Relaxed crystal structures

Tm7Ta8VC16 (P-1), relaxed in r2SCAN:
{"group": "P-1", "cell": {"a": 7.358, "b": 7.361, "c": 8.595, "alpha": 75.46, "beta": 65.32, "gamma": 71.45}, "sites": [["Tm", "1a", 0, 0, 0], ["Tm", "2i", 0.129, 0.872, 0.6231], ["Tm", "2i", 0.2509, 0.7485, 0.2517], ["Tm", "2i", 0.3762, 0.6236, 0.8717], ["Ta", "2i", 0.0649, 0.439, 0.8105], ["Ta", "2i", 0.1902, 0.3137, 0.4383], ["Ta", "2i", 0.3128, 0.1873, 0.0636], ["Ta", "2i", 0.4372, 0.0661, 0.6868], ["V", "1h", 0.5, 0.5, 0.5], ["C", "2i", 0.0161, 0.7055, 0.9142], ["C", "2i", 0.1112, 0.1699, 0.7088], ["C", "2i", 0.1579, 0.5779, 0.5368], ["C", "2i", 0.2344, 0.0448, 0.3346], ["C", "2i", 0.2658, 0.4562, 0.1649], ["C", "2i", 0.359, 0.9195, 0.9599], ["C", "2i", 0.3981, 0.3381, 0.7741], ["C", "2i", 0.4859, 0.7806, 0.5819]]}

Tm7Ta8VC16 (P-1), no spin, relaxed in r2SCAN:
{"group": "P-1", "cell": {"a": 7.355, "b": 7.355, "c": 8.593, "alpha": 75.46, "beta": 65.34, "gamma": 71.5}, "sites": [["Tm", "1a", 0, 0, 0], ["Tm", "2i", 0.1292, 0.8722, 0.6229], ["Tm", "2i", 0.2509, 0.7484, 0.2517], ["Tm", "2i", 0.3761, 0.6235, 0.8719], ["Ta", "2i", 0.0647, 0.4393, 0.8109], ["Ta", "2i", 0.19, 0.3139, 0.4385], ["Ta", "2i", 0.3126, 0.1869, 0.0648], ["Ta", "2i", 0.4365, 0.0668, 0.6873], ["V", "1h", 0.5, 0.5, 0.5], ["C", "2i", 0.0161, 0.7054, 0.9142], ["C", "2i", 0.1116, 0.1699, 0.7086], ["C", "2i", 0.1589, 0.578, 0.5366], ["C", "2i", 0.2343, 0.0452, 0.3343], ["C", "2i", 0.2658, 0.4561, 0.1648], ["C", "2i", 0.3591, 0.9197, 0.9595], ["C", "2i", 0.3988, 0.3392, 0.7724], ["C", "2i", 0.4858, 0.7784, 0.5814]]}

Tm7Ta8MoC16 (P-1), relaxed in r2SCAN:
{"group": "P-1", "cell": {"a": 7.357, "b": 7.36, "c": 8.602, "alpha": 75.48, "beta": 65.31, "gamma": 71.54}, "sites": [["Tm", "1a", 0, 0, 0], ["Tm", "2i", 0.1279, 0.8729, 0.6239], ["Tm", "2i", 0.2503, 0.7497, 0.2512], ["Tm", "2i", 0.3763, 0.6238, 0.8725], ["Ta", "2i", 0.065, 0.4383, 0.811], ["Ta", "2i", 0.1876, 0.3141, 0.4367], ["Ta", "2i", 0.3133, 0.1884, 0.0603], ["Ta", "2i", 0.4384, 0.0628, 0.6863], ["Mo", "1h", 0.5, 0.5, 0.5], ["C", "2i", 0.0164, 0.7055, 0.9145], ["C", "2i", 0.1118, 0.1709, 0.7088], ["C", "2i", 0.1556, 0.5802, 0.537], ["C", "2i", 0.2338, 0.0449, 0.335], ["C", "2i", 0.2654, 0.4566, 0.1653], ["C", "2i", 0.3592, 0.919, 0.9601], ["C", "2i", 0.398, 0.3369, 0.7771], ["C", "2i", 0.4844, 0.7821, 0.5836]]}

Tm7TiTa8C16 (P-1), relaxed in r2SCAN:
{"group": "P-1", "cell": {"a": 7.371, "b": 7.372, "c": 8.606, "alpha": 75.5, "beta": 65.37, "gamma": 71.43}, "sites": [["Tm", "1a", 0, 0, 0], ["Tm", "2i", 0.1281, 0.8732, 0.6234], ["Tm", "2i", 0.2505, 0.7484, 0.2513], ["Tm", "2i", 0.3757, 0.624, 0.8728], ["Ti", "1h", 0.5, 0.5, 0.5], ["Ta", "2i", 0.064, 0.4394, 0.8111], ["Ta", "2i", 0.1903, 0.3132, 0.4386], ["Ta", "2i", 0.3125, 0.1869, 0.0646], ["Ta", "2i", 0.4365, 0.0671, 0.6876], ["C", "2i", 0.0158, 0.7056, 0.9143], ["C", "2i", 0.1108, 0.1693, 0.709], ["C", "2i", 0.1553, 0.5785, 0.537], ["C", "2i", 0.2345, 0.0452, 0.3347], ["C", "2i", 0.2657, 0.4563, 0.1646], ["C", "2i", 0.3589, 0.9201, 0.9596], ["C", "2i", 0.3972, 0.3373, 0.7762], ["C", "2i", 0.4853, 0.7813, 0.582]]}

Tm7Ta8AgC16 (P-1), no spin, relaxed in r2SCAN:
{"group": "P-1", "cell": {"a": 7.404, "b": 7.424, "c": 8.642, "alpha": 75.9, "beta": 65.72, "gamma": 70.99}, "sites": [["Tm", "1a", 0, 0, 0], ["Tm", "2i", 0.1302, 0.8691, 0.6224], ["Tm", "2i", 0.2532, 0.7465, 0.2526], ["Tm", "2i", 0.3758, 0.6225, 0.8709], ["Ag", "1h", 0.5, 0.5, 0.5], ["Ta", "2i", 0.0628, 0.4375, 0.812], ["Ta", "2i", 0.1945, 0.3104, 0.4409], ["Ta", "2i", 0.3114, 0.1884, 0.0646], ["Ta", "2i", 0.4338, 0.0652, 0.6947], ["C", "2i", 0.0205, 0.7047, 0.9095], ["C", "2i", 0.1093, 0.1689, 0.7104], ["C", "2i", 0.1398, 0.5759, 0.5417], ["C", "2i", 0.2349, 0.0399, 0.3364], ["C", "2i", 0.2669, 0.4552, 0.1655], ["C", "2i", 0.3587, 0.9165, 0.9603], ["C", "2i", 0.3846, 0.3214, 0.8008], ["C", "2i", 0.4898, 0.797, 0.5841]]}

Tm7Ta8VC16 (P-1), relaxed in PBEsol:
{"group": "P-1", "cell": {"a": 7.303, "b": 7.303, "c": 8.53, "alpha": 65.33, "beta": 75.48, "gamma": 71.48}, "sites": [["Tm", "1a", 0, 0, 0], ["Tm", "2i", 0.1276, 0.8713, 0.3766], ["Tm", "2i", 0.251, 0.7491, 0.7483], ["Tm", "2i", 0.3766, 0.6236, 0.1281], ["Ta", "2i", 0.0639, 0.4378, 0.6863], ["Ta", "2i", 0.1881, 0.3128, 0.0617], ["Ta", "2i", 0.3141, 0.188, 0.4377], ["Ta", "2i", 0.4383, 0.0651, 0.8106], ["V", "1h", 0.5, 0.5, 0.5], ["C", "2i", 0.0452, 0.2335, 0.3349], ["C", "2i", 0.081, 0.6413, 0.0401], ["C", "2i", 0.1696, 0.1107, 0.709], ["C", "2i", 0.2213, 0.5151, 0.4177], ["C", "2i", 0.2941, 0.9835, 0.0856], ["C", "2i", 0.3392, 0.3994, 0.7727], ["C", "2i", 0.4212, 0.8407, 0.4636], ["C", "2i", 0.457, 0.266, 0.1644]]}

Tm7TiTa8C16 (P-1), relaxed in PBEsol:
{"group": "P-1", "cell": {"a": 7.319, "b": 7.319, "c": 8.543, "alpha": 75.5, "beta": 65.36, "gamma": 71.41}, "sites": [["Tm", "1a", 0, 0, 0], ["Tm", "2i", 0.1277, 0.8733, 0.6238], ["Tm", "2i", 0.2506, 0.749, 0.2513], ["Tm", "2i", 0.3759, 0.6239, 0.8728], ["Ti", "1h", 0.5, 0.5, 0.5], ["Ta", "2i", 0.0645, 0.4385, 0.8109], ["Ta", "2i", 0.1886, 0.3135, 0.438], ["Ta", "2i", 0.3126, 0.1878, 0.0625], ["Ta", "2i", 0.4376, 0.0646, 0.6868], ["C", "2i", 0.0162, 0.7061, 0.9145], ["C", "2i", 0.1101, 0.169, 0.7094], ["C", "2i", 0.1554, 0.5792, 0.5369], ["C", "2i", 0.2337, 0.045, 0.3352], ["C", "2i", 0.266, 0.457, 0.1642], ["C", "2i", 0.3585, 0.9193, 0.96], ["C", "2i", 0.3977, 0.3376, 0.7764], ["C", "2i", 0.4844, 0.7818, 0.5829]]}

Tm7Ta8MnC16 (P-1), relaxed in r2SCAN:
{"group": "P-1", "cell": {"a": 7.375, "b": 7.377, "c": 8.6, "alpha": 65.44, "beta": 75.52, "gamma": 71.3}, "sites": [["Tm", "1a", 0, 0, 0], ["Tm", "2i", 0.1289, 0.8694, 0.3778], ["Tm", "2i", 0.2536, 0.7483, 0.7475], ["Tm", "2i", 0.3767, 0.6239, 0.1291], ["Ta", "2i", 0.071, 0.4331, 0.6897], ["Ta", "2i", 0.1852, 0.3126, 0.0684], ["Ta", "2i", 0.3122, 0.1913, 0.4405], ["Ta", "2i", 0.4402, 0.0616, 0.8123], ["Mn", "1h", 0.5, 0.5, 0.5], ["C", "2i", 0.0448, 0.2353, 0.3339], ["C", "2i", 0.08, 0.6407, 0.0406], ["C", "2i", 0.1682, 0.11, 0.7092], ["C", "2i", 0.2203, 0.5112, 0.4205], ["C", "2i", 0.295, 0.9831, 0.0871], ["C", "2i", 0.3363, 0.3954, 0.7749], ["C", "2i", 0.4232, 0.8457, 0.4622], ["C", "2i", 0.4561, 0.2667, 0.1644]]}

Tm7Ta8MnC16 (P-1), no spin, relaxed in r2SCAN:
{"group": "P-1", "cell": {"a": 7.364, "b": 7.362, "c": 8.578, "alpha": 65.34, "beta": 75.49, "gamma": 71.26}, "sites": [["Tm", "1a", 0, 0, 0], ["Tm", "2i", 0.13, 0.8694, 0.3775], ["Tm", "2i", 0.2525, 0.7482, 0.747], ["Tm", "2i", 0.3771, 0.6232, 0.1301], ["Ta", "2i", 0.065, 0.4374, 0.6862], ["Ta", "2i", 0.1888, 0.3135, 0.0603], ["Ta", "2i", 0.3136, 0.1896, 0.4379], ["Ta", "2i", 0.4386, 0.0673, 0.8082], ["Mn", "1h", 0.5, 0.5, 0.5], ["C", "2i", 0.044, 0.2342, 0.335], ["C", "2i", 0.0815, 0.6411, 0.0394], ["C", "2i", 0.1698, 0.1107, 0.7091], ["C", "2i", 0.2162, 0.5124, 0.4182], ["C", "2i", 0.2948, 0.9823, 0.0871], ["C", "2i", 0.3343, 0.3955, 0.779], ["C", "2i", 0.4226, 0.8463, 0.4618], ["C", "2i", 0.4561, 0.2665, 0.1649]]}

Tm7ScTa8C16 (P-1), relaxed in r2SCAN:
{"group": "P-1", "cell": {"a": 7.403, "b": 7.404, "c": 8.623, "alpha": 75.54, "beta": 65.4, "gamma": 71.23}, "sites": [["Tm", "1a", 0, 0, 0], ["Tm", "2i", 0.1265, 0.8738, 0.6242], ["Tm", "2i", 0.2504, 0.7491, 0.2509], ["Tm", "2i", 0.3754, 0.6245, 0.8737], ["Sc", "1h", 0.5, 0.5, 0.5], ["Ta", "2i", 0.0642, 0.4382, 0.8111], ["Ta", "2i", 0.189, 0.3131, 0.4381], ["Ta", "2i", 0.3126, 0.1874, 0.0629], ["Ta", "2i", 0.4375, 0.0647, 0.6869], ["C", "2i", 0.0161, 0.7059, 0.9142], ["C", "2i", 0.1095, 0.1691, 0.71], ["C", "2i", 0.1463, 0.5797, 0.5386], ["C", "2i", 0.2342, 0.0443, 0.3353], ["C", "2i", 0.2661, 0.456, 0.1645], ["C", "2i", 0.3589, 0.9192, 0.9604], ["C", "2i", 0.393, 0.333, 0.7848], ["C", "2i", 0.4847, 0.7897, 0.584]]}

LiTm7Ta8C16 (P-1), relaxed in r2SCAN:
{"group": "P-1", "cell": {"a": 7.414, "b": 7.416, "c": 8.611, "alpha": 75.62, "beta": 65.56, "gamma": 70.91}, "sites": [["Li", "1a", 0, 0, 0], ["Tm", "1h", 0.5, 0.5, 0.5], ["Tm", "2i", 0.1238, 0.8763, 0.6297], ["Tm", "2i", 0.2465, 0.7535, 0.2467], ["Tm", "2i", 0.3708, 0.6305, 0.8769], ["Ta", "2i", 0.0626, 0.4342, 0.8142], ["Ta", "2i", 0.187, 0.312, 0.4385], ["Ta", "2i", 0.309, 0.186, 0.0612], ["Ta", "2i", 0.4333, 0.0625, 0.6917], ["C", "2i", 0.0128, 0.702, 0.9153], ["C", "2i", 0.1137, 0.1734, 0.705], ["C", "2i", 0.1412, 0.583, 0.5379], ["C", "2i", 0.232, 0.0451, 0.3348], ["C", "2i", 0.2658, 0.4595, 0.1632], ["C", "2i", 0.3636, 0.9219, 0.9576], ["C", "2i", 0.3912, 0.3304, 0.7896], ["C", "2i", 0.4814, 0.7944, 0.5887]]}

Tm7Ta8AuC16 (P-1), relaxed in r2SCAN:
{"group": "P-1", "cell": {"a": 7.393, "b": 7.41, "c": 8.649, "alpha": 76.11, "beta": 65.91, "gamma": 71.11}, "sites": [["Tm", "1a", 0, 0, 0], ["Tm", "2i", 0.1318, 0.8689, 0.6218], ["Tm", "2i", 0.2531, 0.7461, 0.2526], ["Tm", "2i", 0.3764, 0.6217, 0.8702], ["Ta", "2i", 0.0593, 0.438, 0.8155], ["Ta", "2i", 0.1936, 0.31, 0.4429], ["Ta", "2i", 0.3115, 0.1874, 0.0684], ["Ta", "2i", 0.4299, 0.0686, 0.6992], ["Au", "1h", 0.5, 0.5, 0.5], ["C", "2i", 0.0218, 0.7035, 0.909], ["C", "2i", 0.1086, 0.1678, 0.7104], ["C", "2i", 0.1454, 0.5752, 0.5408], ["C", "2i", 0.2364, 0.0412, 0.3355], ["C", "2i", 0.2662, 0.4557, 0.1658], ["C", "2i", 0.3593, 0.9156, 0.9593], ["C", "2i", 0.3832, 0.3181, 0.8022], ["C", "2i", 0.4922, 0.7881, 0.5798]]}

SrTm7Ta8C16 (P-1), relaxed in r2SCAN:
{"group": "P-1", "cell": {"a": 7.48, "b": 7.481, "c": 8.675, "alpha": 65.55, "beta": 75.61, "gamma": 70.85}, "sites": [["Sr", "1a", 0, 0, 0], ["Tm", "1h", 0.5, 0.5, 0.5], ["Tm", "2i", 0.1254, 0.8747, 0.3756], ["Tm", "2i", 0.2501, 0.7509, 0.7499], ["Tm", "2i", 0.3747, 0.6236, 0.1258], ["Ta", "2i", 0.0634, 0.4394, 0.6869], ["Ta", "2i", 0.1887, 0.3127, 0.0624], ["Ta", "2i", 0.3128, 0.1878, 0.4376], ["Ta", "2i", 0.4388, 0.0634, 0.8116], ["C", "2i", 0.0447, 0.2327, 0.3354], ["C", "2i", 0.0812, 0.6283, 0.0434], ["C", "2i", 0.1756, 0.1162, 0.699], ["C", "2i", 0.2057, 0.5176, 0.4129], ["C", "2i", 0.3042, 0.9854, 0.0877], ["C", "2i", 0.3309, 0.3927, 0.7883], ["C", "2i", 0.4177, 0.8587, 0.4617], ["C", "2i", 0.4585, 0.2663, 0.1634]]}
